Relaxed structures from a DFT study of Ti at the Σ11 (113)[1-10] symmetric tilt grain boundary in bcc Mo

They can include metastable forms and reference structures, such as a clean host or a free molecule. Learned potentials proposed many of the starting structures, and made any amorphous part.

A bicrystal and its third vector (Mo167Ti), relaxed in r2SCAN:
168
Lattice="6.6838 7.3892 0.0048 -6.6838 7.3892 0.0048 0 0.0175 27.1603" pbc="T T T"
Mo -1.113 4.392 0.204
Mo 3.343 4.395 0.198
Mo -5.569 7.185 0.157
Mo -1.113 7.181 0.162
Mo 3.343 7.185 0.157
Mo 1.115 11.784 0.203
Mo -1.113 1.756 0.396
Mo -3.341 9.145 0.4
Mo 1.115 9.145 0.395
Mo -3.341 6.428 1.461
Mo 1.115 6.428 1.466
Mo 5.571 6.427 1.461
Mo -3.341 3.718 1.666
Mo 1.115 3.718 1.671
Mo -1.113 11.107 1.671
Mo -5.568 8.519 2.296
Mo -1.113 8.519 2.289
Mo 3.343 8.519 2.291
Mo 3.343 5.722 2.748
Mo -1.113 5.721 2.753
Mo 1.115 13.111 2.752
Mo -1.113 3.079 3.081
Mo -3.341 10.468 3.09
Mo 1.115 10.468 3.086
Mo -3.34 7.797 3.666
Mo 1.115 7.797 3.661
Mo 5.571 7.797 3.661
Mo -3.341 5.053 4.142
Mo 1.115 5.053 4.147
Mo -1.113 12.443 4.146
Mo 1.115 2.414 4.576
Mo -1.113 9.803 4.576
Mo 3.343 9.803 4.576
Mo -5.569 7.096 5.074
Mo -1.113 7.096 5.077
Mo 3.343 7.096 5.074
Mo 3.343 4.413 5.548
Mo -1.113 4.414 5.554
Mo 1.115 11.802 5.553
Mo -1.113 1.748 5.993
Mo -3.341 9.136 6.005
Mo 1.115 9.136 6
Mo -3.34 6.44 6.485
Mo 1.115 6.44 6.489
Mo 5.571 6.44 6.482
Mo -3.34 3.75 6.969
Mo 1.114 3.75 6.974
Mo -1.113 11.139 6.971
Mo -5.568 8.456 7.457
Mo -1.113 8.453 7.456
Mo 3.342 8.456 7.453
Mo -1.113 5.754 7.94
Mo 3.343 5.753 7.935
Mo 1.115 13.142 7.94
Mo -1.113 3.089 8.392
Mo -3.339 10.475 8.397
Mo 1.113 10.475 8.392
Mo 5.571 7.802 8.85
Mo -3.337 7.798 8.858
Mo 1.111 7.798 8.854
Mo -3.342 5.08 9.359
Mo 1.117 5.08 9.363
Mo -1.113 12.471 9.362
Mo 1.122 2.451 9.806
Mo -1.113 9.843 9.807
Mo 3.336 9.84 9.806
Mo -5.565 7.091 10.256
Mo -1.113 7.076 10.278
Mo 3.339 7.091 10.256
Mo -1.113 4.412 10.879
Mo 3.347 4.422 10.889
Mo 1.111 11.811 10.893
Mo -1.113 1.768 11.182
Mo -3.336 9.164 11.192
Mo 1.111 9.164 11.188
Mo -3.352 6.361 11.616
Mo 1.126 6.361 11.621
Mo 5.571 6.364 11.597
Mo -3.339 3.765 12.301
Mo 1.113 3.765 12.306
Mo -1.113 11.169 12.319
Mo -5.569 8.429 12.468
Mo 3.344 8.429 12.463
Mo -1.113 8.455 12.472
Mo 5.571 7.626 13.743
Mo -1.113 2.966 13.765
Ti -1.113 5.642 13.804
Mo -3.347 7.655 13.756
Mo 1.122 7.655 13.752
Mo -3.345 10.43 13.783
Mo 1.119 10.43 13.778
Mo 3.326 5.657 13.937
Mo 1.132 13.046 13.942
Mo 3.347 8.401 15.048
Mo -5.573 8.401 15.053
Mo -1.113 8.407 15.053
Mo -3.329 3.72 15.242
Mo 1.103 3.72 15.247
Mo -1.113 11.109 15.246
Mo -3.348 6.314 15.878
Mo 1.122 6.314 15.883
Mo 5.571 6.314 15.879
Mo -1.113 1.707 16.337
Mo -3.34 9.112 16.343
Mo 1.114 9.112 16.338
Mo -1.113 4.36 16.668
Mo 3.346 4.361 16.658
Mo 1.112 11.75 16.663
Mo -5.561 7.032 17.238
Mo -1.113 7.025 17.244
Mo 3.336 7.032 17.238
Mo 1.119 2.388 17.729
Mo -1.113 9.778 17.733
Mo 3.339 9.777 17.729
Mo -3.342 5.025 18.158
Mo 1.116 5.025 18.163
Mo -1.113 12.418 18.158
Mo -3.34 7.737 18.673
Mo 1.114 7.737 18.668
Mo 5.571 7.738 18.668
Mo -1.113 3.032 19.128
Mo -3.339 10.418 19.142
Mo 1.114 10.418 19.137
Mo -1.113 5.697 19.586
Mo 3.343 5.694 19.577
Mo 1.115 13.083 19.582
Mo -5.569 8.392 20.073
Mo -1.113 8.391 20.071
Mo 3.343 8.392 20.068
Mo 1.114 3.693 20.556
Mo -1.113 11.083 20.558
Mo 3.344 11.082 20.556
Mo -3.342 6.377 21.032
Mo 1.116 6.377 21.037
Mo 5.571 6.377 21.032
Mo -1.113 1.691 21.522
Mo -3.342 9.08 21.53
Mo 1.116 9.08 21.525
Mo -1.113 4.356 21.976
Mo 3.343 4.357 21.973
Mo 1.115 11.746 21.978
Mo -5.569 7.029 22.431
Mo -1.113 7.031 22.438
Mo 3.343 7.029 22.431
Mo 1.115 2.361 22.944
Mo -1.113 9.751 22.945
Mo 3.343 9.75 22.944
Mo -3.341 4.985 23.391
Mo 1.115 4.985 23.396
Mo -1.113 12.376 23.396
Mo -3.34 7.743 23.848
Mo 1.115 7.743 23.843
Mo 5.571 7.742 23.842
Mo -1.113 3.022 24.48
Mo -3.341 10.412 24.487
Mo 1.115 10.412 24.482
Mo -1.113 5.667 24.777
Mo 3.342 5.669 24.773
Mo 1.116 13.058 24.778
Mo -5.569 8.477 25.192
Mo -1.113 8.478 25.189
Mo 3.343 8.477 25.187
Mo 1.115 3.668 25.902
Mo -1.113 11.059 25.9
Mo 3.343 11.057 25.902
Mo -3.341 6.404 26.042
Mo 1.115 6.404 26.047
Mo 5.571 6.407 26.042
